Relaxed structures from a DFT study of these cases:
- an O vacancy near the interface of amorphous SiO2 on amorphous InGaZnO4
- an O vacancy with added 2 H near the interface of amorphous SiO2 on amorphous InGaZnO4

They can include metastable forms and reference structures, such as a clean host or a free molecule. Learned potentials proposed many of the starting structures, and made any amorphous part.

A periodic cell (Ga20H2In20O149Si35Zn20, charge +2), relaxed in r2SCAN:
246
Lattice="11 0 0 0 11 0 0 0 26.3236" pbc="T T T"
O 6.94 4.546 0.083
Si 9.336 10.063 0.101
O 4.785 10.295 0.074
O 7.644 9.974 0.197
O 9.817 0.542 0.334
O 6.779 1.894 0.463
O 1.575 7.491 0.516
Zn 8.91 2.138 0.563
O 4.685 3.755 0.605
Zn 0.479 5.803 0.594
O 2.201 2.53 0.748
Ga 6.309 0.16 0.753
O 2.132 10.445 0.822
In 5.44 5.811 0.955
O 9.576 6.054 0.988
O 6.691 7.473 1.154
O 10.027 9.068 1.207
In 8.673 7.585 1.93
Ga 0.934 8.743 1.904
Zn 3.034 3.903 1.991
In 1.919 1.021 2.203
O 9.118 3.211 2.152
O 1.098 4.757 2.21
O 6.064 10.813 2.517
O 4.327 5.427 2.7
Zn 4.616 9.413 2.689
O 2.71 8.48 2.841
Ga 10.736 3.624 2.868
O 10.965 7.497 3.097
O 6.05 2.874 3.203
O 0.744 10.279 3.151
O 3.518 10.96 3.347
O 0.517 2.05 3.385
Zn 7.895 2.462 3.393
O 3.197 2.571 3.465
Zn 3.682 7.02 3.74
O 8.181 8.57 3.701
Ga 5.577 4.537 3.81
O 7.04 5.657 3.909
Zn 0.819 5.933 3.903
Zn 7.414 10.31 3.876
In 5.04 1.248 4.019
O 8.57 0.852 4.239
O 5.148 8.259 4.233
Ga 2.254 9.864 4.159
O 10.378 4.543 4.499
In 10.653 0.628 4.676
Zn 6.848 7.434 4.848
In 9.983 8.196 4.811
O 2.432 6.176 4.952
Ga 2.553 2.242 5.168
In 8.426 4.941 5.345
O 6.177 10.946 5.297
O 1.766 0.592 5.432
O 4.795 4.634 5.479
O 7.279 3.192 5.665
O 2.692 9.047 5.714
O 10.594 9.859 5.789
O 8.623 6.956 5.872
Zn 5.029 9.376 5.932
O 4.26 1.936 5.957
O 0.231 7.015 6.119
O 10.087 1.877 6.327
O 1.855 3.593 6.259
Zn 10.867 3.665 6.324
Ga 3.155 4.984 6.273
In 7.897 1.243 6.367
Ga 1.945 7.547 6.491
Ga 5.636 3.513 6.751
O 6.202 7.973 6.862
O 9.423 4.765 7.292
In 2.016 10.513 7.264
O 3.194 6.46 7.409
Ga 10 6.622 7.487
O 8.146 10.494 7.488
O 4.26 10.181 7.579
Ga 4.519 1 7.677
O 6.138 1.857 7.684
Zn 10.019 9.845 7.652
O 6.475 4.899 7.811
O 3.962 3.952 7.917
Ga 7.51 8.792 7.873
Zn 5.301 6.628 8.003
O 1.606 8.617 8.167
O 2.776 1.282 8.321
Zn 10.368 1.674 8.325
O 9.216 8.114 8.296
O 0.333 0.005 8.457
O 8.487 2.216 8.52
Ga 2.411 3.074 8.518
Ga 7.957 4.034 8.605
O 0.396 6.128 8.74
O 0.571 3.241 8.772
In 2.267 6.974 9.386
Ga 6.859 1.458 9.478
O 4.372 7.646 9.461
O 6.832 9.055 9.587
Ga 10.789 4.673 9.662
In 4.773 9.629 9.721
O 5.077 0.706 9.756
Zn 4.924 4.25 9.796
O 8.951 4.947 9.896
Zn 0.915 9.648 9.942
O 6.633 3.258 10.067
O 3.188 3.108 10.304
O 3.425 5.645 10.607
O 6.204 5.946 10.621
O 2.829 10.116 10.711
In 3.123 1.139 10.846
O 10.243 10.281 10.753
In 8.341 9.522 10.888
O 7.664 0.692 11.008
O 1.367 8.021 11.086
Ga 7.945 5.878 11.165
Ga 4.746 6.833 11.244
O 0.557 4.977 11.323
O 9.755 2.564 11.38
Ga 10.459 0.883 11.643
Zn 2.428 4.305 11.615
O 8.947 7.34 11.647
O 1.208 1.46 11.823
In 7.737 2.698 11.876
O 4.763 8.58 11.999
In 0.155 6.895 12.339
Zn 10.652 3.813 12.609
O 7.773 4.704 12.596
In 2.679 8.972 12.648
O 5.717 2.696 12.837
O 7.53 9.441 12.835
O 3.578 1.147 12.979
O 4.521 5.96 13.118
O 9.909 0.053 13.303
Zn 7.883 0.234 13.52
O 2.492 4.307 13.525
O 2.137 7.009 13.489
Ga 5.746 9.182 13.518
In 5.997 4.592 13.64
Zn 8.51 7.886 13.558
O 5.893 0.151 13.718
Si 4.994 1.493 13.684
O 10.307 5.491 13.654
O 10.405 8.399 13.65
O 1.343 10.232 13.749
In 1.657 1.494 13.882
Si 3.078 5.759 13.94
O 8.191 2.082 13.998
O 10.836 2.621 14.102
Si 10.783 9.901 14.082
O 6.628 7.724 14.446
O 4.062 9.207 14.47
Si 9.45 2.518 14.949
O 4.675 2.141 15.14
Si 9.805 5.425 15.181
O 8.67 6.607 15.389
O 9.121 4.006 15.516
O 6.357 5.233 15.497
O 3.462 5.763 15.557
Si 7.031 6.668 15.619
O 10.345 10.038 15.643
O 1.767 1.666 15.866
Si 4.021 9.542 16.06
O 9.64 1.523 16.204
O 0.054 5.68 16.162
O 5.353 10.399 16.39
O 2.673 10.266 16.536
O 7.881 10.646 16.479
Si 9.471 10.975 16.622
Si 4.797 2.261 16.753
Si 3.556 5.08 17
O 4.212 8.21 16.964
Si 2.316 0.778 17.061
O 4.498 3.804 17.111
O 6.701 7.254 17.096
Si 6.523 0.11 17.238
O 6.273 1.719 17.173
O 3.729 1.397 17.587
O 2.106 4.891 17.648
Si 0.574 5.486 17.662
Si 5.335 7.542 17.875
O 9.919 10.707 18.138
O 4.47 6.083 18.156
O 1.322 0.75 18.325
O 0.628 6.963 18.32
O 10.596 4.512 18.499
O 6.511 10.639 18.782
Si 10.899 0.607 19.065
H 4.579 5.761 19.106
O 10.122 2.013 19.258
O 5.749 8.174 19.287
H 5.519 3.248 19.592
O 2.655 8.15 19.597
Si 10.358 3.519 19.76
Si 1.264 7.32 19.753
Si 5.883 9.698 19.928
O 4.347 10.05 20.302
O 3.164 3.716 20.448
O 1.634 5.925 20.47
O 0.129 10.893 20.481
O 0.256 8.238 20.616
O 0.673 3.483 20.678
Si 4.749 3.792 20.708
O 9.128 4.039 20.695
O 4.997 5.446 20.718
Si 3.341 8.917 20.865
Si 1.866 4.452 21.079
O 6.728 9.792 21.278
Si 0.59 9.644 21.38
O 2.182 9.657 21.696
O 4.094 7.774 21.751
Si 4.973 6.453 22.034
O 5.107 3.091 22.1
Si 8.89 3.921 22.297
O 6.504 6.848 22.282
O 7.656 2.931 22.587
O 1.987 4.663 22.668
O 8.859 7.998 22.827
O 10.839 9.718 22.782
Si 6.77 10.35 22.824
O 6.085 0.817 22.933
O 10.253 3.44 23.006
O 8.554 5.367 23.001
Si 6.207 2.413 23.077
O 8.353 10.571 23.135
Si 7.827 6.822 23.187
O 4.384 5.589 23.283
Si 9.421 9.402 23.442
O 6.101 9.302 23.829
Si 2.95 5.062 23.893
O 5.865 2.899 24.579
Si 10.626 3.458 24.589
O 2.393 6.363 24.695
O 0.792 2.372 24.843
O 3.028 3.715 24.804
O 7.504 6.853 24.784
O 9.658 9.3 25.026
O 3.041 0.938 25.149
O 2.868 9.093 25.084
O 10.948 4.951 25.18
O 9.175 3.189 25.31
Si 2.3 2.385 25.452
In 8.727 5.278 25.64
Si 2.777 7.578 25.709
In 6.205 8.445 25.659
Si 3.184 10.481 25.909
Si 6.008 3.217 26.161
O 4.328 7.271 26.198

A periodic cell (Ga20H2In20O149Si35Zn20, charge +2), relaxed in r2SCAN:
246
Lattice="11 0 0 0 11 0 0 0 26.3236" pbc="T T T"
O 4.287 7.407 0.023
Si 9.422 9.878 0.031
O 9.927 0.368 0.092
O 7.731 9.828 0.13
O 7 1.845 0.517
Zn 9.15 1.994 0.507
O 4.833 3.597 0.567
Zn 0.492 5.883 0.564
O 1.521 7.66 0.618
Ga 6.468 0.111 0.695
O 2.262 2.7 0.794
In 5.398 5.682 0.876
O 9.595 6.042 0.974
O 6.729 7.281 1.089
O 3.071 10.73 1.072
O 9.997 8.993 1.272
In 8.631 7.479 1.999
O 9.176 3.147 2.05
Ga 0.789 8.655 2.106
Zn 2.884 4.031 2.163
O 1.03 4.851 2.241
In 2.083 1.115 2.261
O 5.966 10.733 2.398
O 4.285 5.414 2.658
Zn 4.384 9.515 2.666
Ga 10.718 3.645 2.86
O 2.576 8.501 2.96
O 0.764 10.364 3.043
Zn 7.864 2.427 3.194
O 6.025 2.865 3.182
O 10.807 7.456 3.206
O 0.537 2.076 3.35
O 3.186 2.616 3.529
O 8.071 8.537 3.697
O 3.501 10.989 3.65
Ga 5.529 4.524 3.803
Zn 3.633 7.035 3.766
Zn 7.322 10.286 3.804
O 6.994 5.64 3.89
O 8.512 0.84 4.113
In 5.061 1.276 4.088
Zn 0.696 5.928 4.053
O 5.072 8.284 4.238
Ga 2.13 9.92 4.268
O 10.295 4.497 4.508
In 10.583 0.67 4.613
O 2.387 6.147 4.938
Zn 6.734 7.403 4.876
In 9.807 8.192 4.899
Ga 2.522 2.212 5.224
O 6.184 10.932 5.285
In 8.338 4.898 5.376
O 1.645 0.605 5.481
O 4.739 4.623 5.466
O 7.181 3.17 5.664
O 10.569 9.871 5.705
O 2.576 9.031 5.779
O 8.492 6.913 5.894
O 4.224 1.925 5.989
Zn 4.969 9.35 5.952
O 0.128 6.981 6.113
In 7.835 1.237 6.314
O 9.992 1.862 6.297
O 1.815 3.575 6.306
Ga 3.115 5.002 6.291
Zn 10.811 3.636 6.361
Ga 1.822 7.54 6.546
Ga 5.578 3.515 6.766
O 6.16 7.976 6.932
O 9.382 4.749 7.293
In 1.971 10.501 7.318
O 8.157 10.503 7.417
O 2.968 6.409 7.453
Ga 9.941 6.59 7.531
Zn 10.019 9.841 7.601
O 4.218 10.173 7.583
Ga 4.47 0.99 7.721
O 6.098 1.834 7.679
O 6.497 4.901 7.765
O 3.941 3.929 7.911
Ga 7.483 8.848 7.871
O 1.491 8.622 8.214
O 2.708 1.277 8.292
Zn 10.279 1.652 8.339
Zn 5.596 6.628 8.314
O 9.185 8.132 8.254
O 0.264 0.01 8.47
O 8.432 2.228 8.535
Ga 2.331 3.064 8.452
Ga 7.914 4.028 8.627
O 0.492 3.239 8.749
O 0.322 6.139 8.781
In 2.231 6.964 9.404
Ga 6.786 1.481 9.46
O 4.314 7.644 9.461
O 6.819 9.13 9.588
O 4.99 0.722 9.745
Ga 10.743 4.664 9.679
In 4.733 9.623 9.748
Zn 4.785 4.15 9.803
O 8.911 4.952 9.899
Zn 0.848 9.64 9.989
O 6.54 3.287 10.057
O 3.075 3.083 10.256
O 6.256 6.134 10.443
O 3.433 5.593 10.597
O 2.786 10.113 10.716
O 10.238 10.347 10.844
In 3.046 1.133 10.877
In 8.309 9.629 10.924
O 7.568 0.714 10.963
O 1.357 8.004 11.11
Ga 7.934 5.938 11.15
Ga 4.736 6.793 11.248
O 0.488 4.99 11.348
O 9.689 2.556 11.414
Zn 2.324 4.291 11.56
O 8.948 7.384 11.654
Ga 10.484 0.925 11.786
O 1.197 1.593 11.895
In 7.667 2.674 11.874
O 4.766 8.552 11.974
In 0.13 6.93 12.386
O 7.713 4.721 12.532
Zn 10.449 3.9 12.608
In 2.67 8.946 12.674
O 5.712 2.723 12.853
O 7.545 9.502 12.879
O 3.569 1.194 12.972
O 4.518 5.831 13.07
O 9.897 0.093 13.413
O 2.468 4.165 13.488
O 2.147 6.882 13.459
Ga 5.762 9.169 13.489
Zn 8.522 7.923 13.572
O 5.883 0.166 13.724
Si 4.989 1.505 13.676
In 6.049 4.575 13.748
O 10.209 5.56 13.683
O 10.399 8.437 13.721
O 1.361 10.225 13.686
Zn 7.888 0.236 13.753
In 1.765 1.949 13.909
Si 3.083 5.634 13.926
O 8.159 2.142 14.032
O 10.786 2.74 14.111
Si 10.841 9.941 14.133
O 6.649 7.671 14.372
O 4.091 9.151 14.409
Si 9.419 2.595 14.978
O 4.646 2.164 15.123
Si 9.783 5.488 15.241
O 3.495 5.578 15.503
O 8.679 6.68 15.502
O 9.076 4.073 15.561
O 6.395 5.266 15.575
Si 7.032 6.728 15.658
O 10.463 10.109 15.72
O 1.717 1.722 15.893
Si 4.016 9.505 15.997
O 9.628 1.585 16.211
O 0.085 5.687 16.157
O 2.664 10.281 16.343
O 5.385 10.316 16.334
O 7.927 10.648 16.381
Si 9.507 0.036 16.629
Si 4.798 2.218 16.744
O 4.094 8.204 16.927
Si 2.317 0.736 16.983
Si 3.648 5.079 17.048
O 6.286 1.659 17.1
O 6.628 7.41 17.059
Si 6.547 0.055 17.162
O 4.505 3.723 17.174
O 3.748 1.288 17.526
O 2.147 4.905 17.637
Si 0.671 5.582 17.647
Si 5.204 7.471 17.837
O 4.524 6.029 18.043
O 0.767 7.106 18.195
O 9.851 10.873 18.188
O 1.377 0.559 18.28
O 10.68 4.748 18.613
O 6.569 10.603 18.717
Si 10.966 0.696 19.038
O 10.476 2.213 19.17
H 6.094 4.503 19.203
O 5.581 8.203 19.229
O 2.64 8.429 19.52
Si 1.291 7.534 19.645
H 4.461 2.143 19.847
Si 10.617 3.67 19.817
Si 5.84 9.689 19.817
O 6.148 4.089 20.069
O 4.38 10.234 20.305
O 0.21 8.438 20.446
O 0.08 0.085 20.52
O 1.66 6.227 20.498
Si 4.822 3.334 20.616
O 3.562 4.359 20.637
O 0.982 3.736 20.693
O 9.305 3.954 20.744
Si 3.295 9.146 20.811
Si 2.1 4.815 21.118
O 6.712 9.645 21.188
Si 0.508 9.77 21.328
O 4.055 7.988 21.691
O 2.105 9.808 21.681
O 5.179 2.885 22.146
O 6.54 6.825 22.15
Si 8.925 3.704 22.291
O 7.787 2.571 22.541
O 2.162 5.022 22.723
Si 5.127 7.393 22.706
O 10.656 9.736 22.688
Si 6.614 10.058 22.742
O 9.065 7.639 22.767
O 6.064 0.543 22.995
O 10.331 3.389 23.018
O 8.375 5.083 23.027
Si 6.291 2.174 23.061
Si 7.851 6.616 23.087
O 8.07 9.975 23.407
O 5.692 8.814 23.53
Si 9.427 9.073 23.456
O 4.475 6.182 23.587
Si 3.034 5.428 23.998
O 6.041 2.659 24.581
Si 10.761 3.527 24.576
O 7.484 6.84 24.672
O 1.03 2.565 24.819
O 2.315 6.643 24.806
O 3.161 4.059 24.899
O 9.789 8.995 25.025
O 10.976 5.068 25.11
O 3.251 1.184 25.176
O 2.88 9.33 25.226
O 9.366 3.179 25.359
Si 2.504 2.642 25.505
In 8.779 5.261 25.615
In 6.242 8.368 25.699
Si 2.75 7.811 25.854
O 5.183 10.384 25.873
Si 3.539 10.711 25.863
Si 6.173 3.107 26.134
O 6.999 4.511 26.286

A periodic cell (Ga20H2In20O149Si35Zn20), relaxed in r2SCAN:
246
Lattice="11 0 0 0 11 0 0 0 26.3236" pbc="T T T"
Si 9.32 10.091 0.113
O 4.749 10.306 0.081
O 7.629 9.97 0.198
O 6.733 1.895 0.425
O 9.769 0.557 0.472
O 1.564 7.488 0.53
Zn 8.841 2.154 0.614
O 4.652 3.743 0.576
Zn 0.469 5.793 0.584
Ga 6.281 0.157 0.737
O 2.165 2.526 0.729
O 2.097 10.445 0.814
In 5.409 5.793 0.915
O 9.566 6.006 1.028
O 6.684 7.443 1.12
O 10.015 9.034 1.161
In 8.659 7.573 1.909
Ga 0.929 8.736 1.902
Zn 3.003 3.89 1.983
In 1.894 1.02 2.197
O 9.042 3.24 2.192
O 1.069 4.742 2.202
O 6.061 10.79 2.505
O 4.312 5.416 2.675
Zn 4.617 9.391 2.699
O 2.723 8.472 2.834
Ga 10.69 3.624 2.865
O 10.965 7.49 3.088
O 0.737 10.257 3.142
O 6.007 2.851 3.177
O 0.449 2.026 3.334
O 3.513 10.947 3.327
O 3.147 2.55 3.449
Zn 7.862 2.478 3.476
Zn 3.676 7.005 3.745
O 8.17 8.551 3.679
Ga 5.551 4.518 3.793
O 7.015 5.63 3.92
Zn 0.802 5.917 3.907
Zn 7.406 10.289 3.874
In 5.038 1.213 4.013
O 8.559 0.828 4.245
Ga 2.252 9.858 4.155
O 5.151 8.23 4.258
O 10.363 4.53 4.505
In 10.645 0.616 4.667
In 9.966 8.183 4.797
O 2.427 6.15 4.93
Zn 6.841 7.408 4.876
Ga 2.562 2.223 5.177
O 6.167 10.898 5.292
O 1.759 0.57 5.399
In 8.403 4.928 5.37
O 4.766 4.593 5.46
O 7.281 3.145 5.601
O 2.676 9.02 5.702
O 10.592 9.842 5.773
O 4.27 1.908 5.927
O 8.601 6.948 5.852
Zn 5.037 9.319 5.977
O 0.203 6.993 6.092
O 10.101 1.855 6.33
O 1.857 3.574 6.257
Zn 10.868 3.647 6.334
Ga 3.148 4.982 6.285
In 7.915 1.225 6.371
Ga 1.91 7.531 6.495
Ga 5.623 3.49 6.73
O 6.222 7.943 6.947
O 9.435 4.755 7.285
In 1.998 10.487 7.253
O 3.057 6.406 7.431
Ga 10.002 6.607 7.488
O 8.178 10.489 7.48
O 6.13 1.823 7.642
Zn 10.047 9.805 7.647
O 4.257 10.148 7.588
Ga 4.5 0.969 7.679
O 6.557 4.883 7.698
O 3.982 3.901 7.915
Ga 7.523 8.819 7.912
O 1.565 8.612 8.145
O 2.74 1.265 8.199
Zn 5.609 6.599 8.312
O 9.221 8.099 8.283
Zn 10.354 1.646 8.359
O 8.48 2.21 8.486
Ga 2.398 3.025 8.5
O 0.32 10.984 8.473
Ga 7.951 4.015 8.611
O 0.37 6.124 8.748
O 0.56 3.231 8.762
Ga 6.813 1.463 9.434
In 2.268 6.966 9.375
O 4.346 7.636 9.475
O 6.852 9.094 9.623
O 5.02 0.721 9.728
Ga 10.776 4.663 9.657
Zn 4.843 4.135 9.815
In 4.768 9.617 9.755
O 8.941 4.912 9.909
O 6.609 3.278 9.992
Zn 0.908 9.67 9.985
O 3.148 3.034 10.289
O 6.254 6.071 10.417
O 3.456 5.569 10.568
O 2.847 10.131 10.747
O 7.615 0.692 10.909
O 10.286 10.354 10.852
In 3.165 1.129 11.047
O 1.348 8.011 11.03
In 8.345 9.633 10.959
Ga 7.92 5.863 11.178
O 0.52 4.968 11.325
Ga 4.76 6.754 11.273
O 9.766 2.513 11.407
Zn 2.36 4.286 11.556
O 8.936 7.321 11.653
Ga 10.579 0.901 11.843
In 7.74 2.634 11.846
O 1.28 1.614 11.975
O 4.791 8.518 11.996
In 0.111 6.913 12.316
O 5.726 2.589 12.599
Zn 10.516 3.853 12.609
O 7.655 4.655 12.551
In 2.705 8.896 12.665
O 7.565 9.467 12.895
O 4.53 5.763 13.065
O 3.624 1.208 13.159
O 2.141 6.866 13.29
O 9.93 0.044 13.42
O 2.47 4.186 13.5
Zn 8.507 7.867 13.582
Ga 5.747 9.148 13.556
O 1.388 10.156 13.611
O 5.916 0.115 13.74
Si 5.125 1.516 13.698
O 10.229 5.502 13.653
O 10.4 8.388 13.668
Zn 7.926 0.166 13.823
In 5.963 4.338 13.786
Si 3.074 5.68 13.902
In 1.838 2.06 14.002
O 8.191 2.084 13.995
O 10.805 2.689 14.129
Si 10.889 9.874 14.096
O 6.598 7.648 14.353
O 4.054 9.065 14.463
O 5.182 2.451 15.026
Si 9.429 2.515 14.986
Si 9.735 5.438 15.193
O 8.6 6.609 15.383
O 6.31 5.225 15.518
O 3.305 5.874 15.481
O 9.085 4.003 15.552
Si 6.953 6.67 15.612
O 10.6 10.016 15.684
O 1.847 1.735 15.944
Si 4.082 9.442 16.066
O 9.643 1.455 16.174
O 10.969 5.767 16.158
O 5.575 10.056 16.223
O 2.845 10.369 16.473
O 8.112 10.369 16.485
Si 9.65 10.902 16.639
O 3.882 3.644 16.661
Si 5.162 2.504 16.801
O 6.531 1.415 16.855
Si 3.463 5.125 16.943
O 6.609 7.315 17.04
Si 2.615 0.888 17.055
O 4.094 8.193 17.082
Si 6.657 10.864 17.112
O 4.111 1.367 17.45
H 5.987 3.469 17.541
O 2.012 5.143 17.677
Si 0.49 5.641 17.671
O 4.517 5.884 17.95
Si 5.214 7.338 17.883
O 10.21 10.754 18.135
O 0.436 7.12 18.338
O 1.64 0.851 18.365
O 10.533 4.648 18.522
O 6.537 10.427 18.679
Si 0.171 0.726 19.015
O 10.317 2.098 19.118
O 5.677 8.001 19.302
H 5.434 3.299 19.563
O 2.574 8.133 19.627
Si 10.396 3.579 19.724
Si 1.108 7.452 19.758
Si 5.871 9.542 19.848
O 4.353 9.963 20.259
O 3.162 4.097 20.396
O 0.347 0.12 20.499
O 1.308 6.083 20.584
O 0.165 8.48 20.571
O 0.688 3.571 20.686
Si 4.742 3.928 20.674
O 9.111 3.962 20.661
O 5.293 5.439 20.922
Si 3.338 8.863 20.863
Si 1.809 4.636 21.071
O 6.696 9.707 21.23
Si 0.647 9.81 21.374
O 2.221 9.642 21.736
O 4.062 7.719 21.778
O 4.94 3.058 22.042
Si 5.036 6.476 22.125
Si 8.826 3.934 22.251
O 6.499 7.034 22.483
O 7.526 3.038 22.563
O 1.98 4.754 22.671
Si 6.737 10.354 22.736
O 6.056 0.827 22.778
O 8.957 8.056 22.837
O 10.852 9.911 22.759
O 8.564 5.421 22.91
Si 6.085 2.421 22.981
O 10.156 3.414 23.01
O 8.319 10.607 23.045
Si 7.915 6.887 23.201
O 4.407 5.624 23.387
Si 9.445 9.512 23.398
Si 2.949 5.083 23.902
O 6.083 9.412 23.86
O 5.755 2.814 24.526
Si 10.574 3.439 24.577
O 2.36 6.35 24.744
O 0.751 2.362 24.823
O 2.981 3.713 24.789
O 7.663 6.915 24.82
O 9.676 9.463 24.989
O 3.001 0.934 25.136
O 2.838 9.093 25.087
O 10.903 4.935 25.171
O 9.147 3.164 25.343
Si 2.26 2.384 25.432
In 6.23 8.44 25.62
In 8.72 5.259 25.663
Si 2.764 7.582 25.718
Si 3.157 10.484 25.905
Si 5.946 3.194 26.084
O 4.322 7.289 26.192
O 6.868 4.545 26.273

A periodic cell (Ga20H2In20O149Si35Zn20, charge +2), relaxed in r2SCAN:
246
Lattice="11 0 0 0 11 0 0 0 26.3236" pbc="T T T"
O 4.8 10.291 0.042
O 6.933 4.532 0.078
Si 9.331 10.045 0.097
O 7.64 9.959 0.197
O 9.812 0.527 0.312
O 6.776 1.877 0.452
O 1.574 7.481 0.523
Zn 8.913 2.123 0.566
O 4.679 3.737 0.588
Zn 0.474 5.793 0.614
Ga 6.306 0.146 0.764
O 2.199 2.519 0.754
O 2.157 10.446 0.83
In 5.432 5.794 0.957
O 9.572 6.045 1
O 6.688 7.454 1.144
O 10.022 9.053 1.205
In 8.664 7.576 1.939
Ga 0.931 8.721 1.927
Zn 3.02 3.892 2.008
In 1.926 1.007 2.22
O 9.105 3.199 2.151
O 1.084 4.738 2.216
O 6.055 10.78 2.522
O 4.322 5.404 2.698
Zn 4.613 9.386 2.739
Ga 10.723 3.604 2.878
O 2.71 8.461 2.858
O 10.954 7.478 3.103
O 0.747 10.261 3.15
O 6.034 2.846 3.195
O 0.496 2.024 3.378
Zn 7.885 2.452 3.4
O 3.517 10.937 3.375
O 3.18 2.55 3.471
O 8.166 8.547 3.708
Ga 5.572 4.512 3.814
Zn 3.673 6.992 3.759
O 7.034 5.631 3.916
Zn 0.803 5.912 3.918
Zn 7.408 10.287 3.894
In 5.044 1.22 4.035
O 8.562 0.833 4.233
Ga 2.242 9.847 4.183
O 5.143 8.221 4.274
O 10.371 4.518 4.512
In 10.643 0.614 4.688
In 9.962 8.173 4.82
O 2.42 6.144 4.947
Zn 6.837 7.399 4.887
Ga 2.561 2.221 5.184
O 6.171 10.907 5.314
O 1.758 0.576 5.437
In 8.417 4.923 5.366
O 4.782 4.607 5.477
O 7.268 3.167 5.646
O 2.681 9.015 5.732
O 10.623 9.83 5.776
O 8.598 6.941 5.884
O 4.265 1.909 5.956
Zn 5.018 9.319 5.981
O 0.195 6.987 6.124
O 10.066 1.87 6.332
O 1.869 3.561 6.302
Zn 10.869 3.651 6.347
Ga 3.159 4.99 6.291
In 7.885 1.235 6.364
Ga 1.897 7.53 6.514
Ga 5.638 3.511 6.758
O 6.215 7.947 6.935
O 9.425 4.75 7.301
In 2.025 10.497 7.274
O 8.211 10.494 7.437
O 3.03 6.4 7.451
Ga 9.988 6.609 7.518
Zn 10.069 9.812 7.648
O 4.261 10.174 7.598
Ga 4.525 0.993 7.682
O 6.144 1.849 7.696
O 6.55 4.886 7.765
O 3.989 3.913 7.913
Ga 7.527 8.841 7.858
O 1.561 8.621 8.183
O 2.776 1.27 8.306
Zn 10.345 1.652 8.332
Zn 5.643 6.627 8.332
O 9.207 8.116 8.312
O 0.34 0.013 8.454
Ga 2.378 3.057 8.45
O 8.474 2.202 8.568
Ga 7.978 4.019 8.608
O 0.542 3.239 8.747
O 0.352 6.141 8.792
In 2.269 6.953 9.389
Ga 6.835 1.476 9.525
O 4.337 7.664 9.465
O 6.836 9.149 9.562
Ga 10.79 4.654 9.687
In 4.76 9.638 9.745
O 5.063 0.723 9.777
Zn 4.825 4.151 9.787
O 8.949 4.925 9.917
Zn 0.911 9.636 9.949
O 6.583 3.298 10.07
O 3.108 3.094 10.269
O 6.29 6.181 10.404
O 3.504 5.596 10.591
O 2.816 10.119 10.721
O 10.239 10.309 10.732
In 3.08 1.141 10.844
In 8.366 9.493 10.875
O 7.666 0.746 11.072
Ga 7.952 5.939 11.124
O 1.387 8.007 11.09
Ga 4.771 6.83 11.24
O 0.584 4.981 11.331
O 9.758 2.611 11.379
Ga 10.437 0.911 11.633
Zn 2.448 4.305 11.62
O 8.982 7.371 11.623
O 1.185 1.482 11.832
In 7.739 2.795 11.87
O 4.769 8.58 11.993
In 0.169 6.896 12.348
Zn 10.701 3.816 12.625
O 7.655 4.802 12.551
In 2.686 8.97 12.66
O 5.704 2.72 12.84
O 7.524 9.439 12.8
O 3.563 1.168 12.968
O 4.544 5.961 13.098
O 9.891 0.069 13.28
Zn 7.852 0.29 13.359
O 2.512 4.311 13.52
O 2.149 7.005 13.49
Ga 5.752 9.189 13.515
O 10.269 5.501 13.639
Zn 8.51 7.901 13.553
O 10.404 8.413 13.636
O 5.882 0.157 13.673
Si 4.985 1.5 13.668
In 5.973 4.574 13.731
O 1.331 10.246 13.731
In 1.65 1.494 13.892
Si 3.101 5.762 13.949
O 8.181 2.125 13.962
O 10.83 2.626 14.113
Si 10.769 9.92 14.061
O 6.646 7.734 14.434
O 4.061 9.201 14.46
Si 9.43 2.533 14.937
O 4.681 2.128 15.134
Si 9.799 5.44 15.181
O 8.685 6.636 15.413
O 9.107 4.022 15.508
O 6.387 5.264 15.545
O 3.506 5.755 15.546
Si 7.044 6.712 15.643
O 10.337 10.058 15.62
O 1.746 1.686 15.874
O 0.072 5.672 16.138
Si 4.01 9.55 16.052
O 9.595 1.531 16.189
O 5.336 10.429 16.345
O 2.655 10.284 16.498
O 7.867 10.628 16.475
Si 9.448 10.979 16.599
Si 4.792 2.259 16.749
Si 3.634 5.136 17.04
O 4.191 8.255 16.992
Si 2.308 0.785 17.053
O 4.505 3.793 17.094
O 6.689 7.334 17.092
Si 6.507 0.095 17.221
O 6.266 1.708 17.185
O 3.722 1.393 17.586
O 2.141 4.911 17.628
Si 0.613 5.477 17.633
Si 5.285 7.485 17.874
O 4.506 6.063 18.136
O 9.913 10.709 18.112
O 1.323 0.74 18.328
O 0.624 6.951 18.312
O 10.624 4.505 18.475
O 6.485 10.597 18.759
Si 10.888 0.602 19.042
O 10.116 2.011 19.233
O 5.703 8.129 19.308
H 5.502 3.254 19.541
O 2.639 8.154 19.597
Si 10.361 3.516 19.727
Si 1.249 7.32 19.74
H 4.802 5.823 19.793
Si 5.866 9.658 19.906
O 4.34 10.055 20.302
O 3.154 3.733 20.475
O 1.626 5.937 20.487
O 0.094 10.893 20.467
O 0.24 8.237 20.605
O 0.669 3.474 20.663
Si 4.728 3.721 20.68
O 9.135 4.032 20.677
O 4.996 5.466 20.715
Si 3.314 8.943 20.848
Si 1.833 4.461 21.086
O 6.71 9.765 21.263
Si 0.562 9.647 21.363
O 2.156 9.678 21.681
O 4.058 7.792 21.759
O 5.159 3.116 22.079
Si 4.948 6.518 22.1
Si 8.903 3.908 22.279
O 6.489 6.837 22.294
O 7.687 2.895 22.578
O 1.95 4.652 22.677
O 8.851 7.987 22.815
O 10.82 9.716 22.771
Si 6.752 10.327 22.805
O 6.072 0.805 22.907
O 10.264 3.447 23.003
O 8.537 5.352 22.968
Si 6.236 2.394 23.072
O 8.331 10.554 23.129
O 4.351 5.562 23.249
Si 7.833 6.806 23.189
Si 9.407 9.392 23.436
O 6.084 9.276 23.812
Si 2.913 5.053 23.899
O 5.876 2.891 24.563
Si 10.624 3.455 24.591
O 2.388 6.37 24.684
O 0.789 2.368 24.846
O 3.018 3.71 24.803
O 7.505 6.834 24.781
O 9.644 9.28 25.018
O 3.041 0.935 25.143
O 2.863 9.089 25.086
O 10.946 4.946 25.187
O 9.172 3.181 25.307
Si 2.294 2.376 25.461
In 8.724 5.264 25.66
Si 2.772 7.577 25.715
In 6.2 8.445 25.663
Si 3.192 10.48 25.907
Si 6.006 3.201 26.154
O 4.325 7.255 26.186
